Relaxed structures: R-3m Bi3Se4(0001) on P63mc ZnS(10-10) [4H polytype]

6 cells of Bi3Se4(0001) on 2 of ZnS(10-10), with [10-10] along [1-210]; the film is strained by +1.3% and −4.3% in the plane and +2.6% along its normal. The learned potential PET-MAD placed the film on the substrate, for up to three pairs of terminations. DFT then relaxed up to 6 Å on each side of the interface, with the rest of the substrate held and the rest of the film rigid, and the same atoms of each slab alone.

The interface (18 Bi, 48 S, 24 Se and 48 Zn atoms), relaxed in r2SCAN+rVV10:
138
Lattice="7.5918 0 0 0 12.425 0 0 0 44.8" pbc="T T F"
S 3.791 0.62 6.544
S 7.587 0.62 6.544
Zn -0.001 2.664 7.224
Zn 3.795 2.664 7.224
Zn 1.893 12.233 7.604
Zn 5.689 12.233 7.604
S 1.896 9.954 7.675
S 5.692 9.954 7.675
S 1.896 3.836 7.77
S 5.692 3.836 7.77
Zn 1.893 6.008 8.349
Zn 5.689 6.008 8.349
Zn 3.795 9.543 8.818
Zn 7.59 9.543 8.818
S 3.792 7.029 8.927
S 7.588 7.029 8.927
S 1.897 0.694 9.921
S 5.693 0.694 9.921
Zn 1.897 2.979 10.054
Zn 5.693 2.979 10.054
S 3.795 3.869 11.064
S 7.591 3.869 11.064
Zn 0 6.196 11.136
Zn 3.796 6.196 11.136
S 0 10.081 11.098
S 3.795 10.081 11.098
Zn 3.795 12.41 11.073
Zn 7.591 12.41 11.073
S 1.898 6.989 12.178
S 5.694 6.989 12.178
Zn 1.898 9.319 12.178
Zn 5.694 9.319 12.178
S 0 0.776 13.274
S 3.796 0.776 13.274
Zn 0 3.107 13.274
Zn 3.796 3.107 13.274
S 1.898 3.886 14.369
S 5.694 3.886 14.369
Zn 1.898 6.209 14.369
Zn 5.694 6.209 14.369
S 1.898 10.098 14.369
S 5.694 10.098 14.369
Zn 1.898 12.422 14.369
Zn 5.694 12.422 14.369
S 0 6.989 15.465
S 3.796 6.989 15.465
Zn 0 9.319 15.465
Zn 3.796 9.319 15.465
S 1.898 0.776 16.561
S 5.694 0.776 16.561
Zn 1.898 3.107 16.561
Zn 5.694 3.107 16.561
S 0 3.886 17.657
S 3.796 3.886 17.657
Zn 0 6.209 17.657
Zn 3.796 6.209 17.657
S 0 10.098 17.657
S 3.796 10.098 17.657
Zn 0 12.422 17.657
Zn 3.796 12.422 17.657
S 1.898 6.989 18.753
S 5.694 6.989 18.753
Zn 1.898 9.319 18.753
Zn 5.694 9.319 18.753
S 0 0.776 19.848
S 3.796 0.776 19.848
Zn 0 3.107 19.848
Zn 3.796 3.107 19.848
Zn 1.892 0.017 20.948
Zn 5.694 0.015 20.94
S 1.902 3.867 20.937
S 5.701 3.868 20.94
Zn 1.924 6.188 20.947
Zn 5.721 6.187 20.947
S 1.921 10.108 20.945
S 5.711 10.108 20.94
Zn 3.82 9.235 21.95
S 0.03 6.967 22.049
Zn 0.021 9.272 21.965
S 3.826 6.941 22.057
S 5.65 0.809 23.144
S 1.826 0.796 23.161
Zn 1.926 3.223 23.198
Zn 5.715 3.245 23.209
Zn 3.74 12.403 24.041
Zn 7.518 0.015 24.197
S 0.017 10.123 24.218
S 3.849 10.077 24.194
S 0.037 3.786 24.33
S 3.815 3.765 24.336
Zn 3.872 6.044 24.296
Zn 0.101 6.066 24.267
Zn 5.745 8.938 24.796
Zn 1.921 9.015 24.821
S 1.989 6.898 25.348
S 5.794 6.829 25.354
Se 7.052 1.265 26.469
Se 3.216 12.291 26.679
Se 4.277 3.95 27.756
Se 0.463 5.65 27.918
Se 0.466 9.743 27.863
Se 4.229 8.023 27.954
Bi 5.216 0.496 28.336
Bi 1.321 0.77 28.359
Bi 2.039 3.715 29.253
Bi 5.558 5.768 29.25
Bi 1.733 7.837 29.275
Bi 5.774 9.96 29.314
Se 3.194 1.641 31.487
Se 6.982 3.733 31.481
Se 3.263 5.818 31.515
Se 7.056 7.847 31.516
Se 3.197 9.938 31.49
Se 6.993 12.02 31.497
Bi 0.727 1.656 33.077
Bi 4.522 3.726 33.077
Bi 0.727 5.797 33.077
Bi 4.522 7.868 33.077
Bi 0.727 9.939 33.077
Bi 4.522 12.01 33.077
Se 5.839 1.654 34.75
Se 2.043 3.725 34.75
Se 5.839 5.796 34.75
Se 2.043 7.867 34.75
Se 5.839 9.938 34.75
Se 2.043 12.008 34.75
Bi 3.394 1.651 36.773
Bi 7.19 3.722 36.773
Bi 3.394 5.793 36.773
Bi 7.19 7.864 36.773
Bi 3.394 9.935 36.773
Bi 7.19 12.005 36.773
Se 0.88 1.649 38.211
Se 4.676 3.72 38.211
Se 0.88 5.791 38.211
Se 4.676 7.862 38.211
Se 0.88 9.932 38.211
Se 4.676 12.003 38.211

The strained slab of R-3m Bi3Se4(0001) alone (18 Bi and 24 Se atoms), relaxed in r2SCAN+rVV10:
42
Lattice="7.5918 0 0 0 12.425 0 0 0 25.6" pbc="T T F"
Se 3.165 0.265 7.071
Se 6.961 0.968 7.07
Se 4.236 3.883 8.268
Se 0.477 5.715 8.277
Se 4.274 7.946 8.278
Se 0.442 9.779 8.271
Bi 5.077 0.539 8.891
Bi 1.281 0.696 8.89
Bi 5.502 5.809 9.649
Bi 1.946 3.73 9.709
Bi 1.706 7.851 9.65
Bi 5.744 9.931 9.711
Se 3.193 1.667 11.922
Se 7.01 3.728 11.919
Se 3.319 5.829 11.919
Se 7.116 7.829 11.919
Se 3.214 9.929 11.919
Se 6.989 11.99 11.923
Bi 0.746 1.652 13.504
Bi 4.542 3.723 13.504
Bi 0.746 5.793 13.504
Bi 4.542 7.864 13.504
Bi 0.746 9.935 13.504
Bi 4.542 12.006 13.504
Se 5.858 1.651 15.177
Se 2.062 3.721 15.177
Se 5.858 5.792 15.177
Se 2.062 7.863 15.177
Se 5.858 9.934 15.177
Se 2.062 12.005 15.177
Bi 3.413 1.648 17.2
Bi 7.209 3.718 17.2
Bi 3.413 5.789 17.2
Bi 7.209 7.86 17.2
Bi 3.413 9.931 17.2
Bi 7.209 12.002 17.2
Se 0.899 1.645 18.638
Se 4.695 3.716 18.638
Se 0.899 5.787 18.638
Se 4.695 7.858 18.638
Se 0.899 9.929 18.638
Se 4.695 12 18.638
